Relaxed structures: F-43m InSb(110) on F-43m YNiBi(110)

1 cell of InSb(110) on 1 of YNiBi(110), with [1-10] along [1-10]; the film is strained by −1.5% and −1.5% in the plane and +1.2% along its normal. The learned potential PET-MAD placed the film on the substrate, for up to three pairs of terminations. DFT then relaxed up to 6 Å on each side of the interface, with the rest of the substrate held and the rest of the film rigid, and the same atoms of each slab alone.

The strained slab of F-43m InSb(110) alone (10 In and 10 Sb atoms), relaxed in r2SCAN+rVV10:
20
Lattice="4.5449 0 0 0 6.4275 0 0 0 35.84" pbc="T T F"
Sb 2.268 6.199 7.113
In 4.541 1.162 7.955
In 2.27 4.928 9.659
Sb 4.543 3.268 9.784
Sb 2.269 0.002 12.078
In 4.543 1.639 12.078
Sb 4.541 3.215 14.414
In 2.27 4.853 14.414
Sb 2.269 0.002 16.75
In 4.543 1.639 16.75
Sb 4.541 3.215 19.086
In 2.27 4.853 19.086
Sb 2.269 0.002 21.423
In 4.543 1.639 21.422
Sb 4.541 3.215 23.759
In 2.27 4.853 23.758
Sb 2.273 0.049 26.054
In 0.002 1.702 26.162
In 2.266 4.373 27.872
Sb 4.538 2.992 28.706
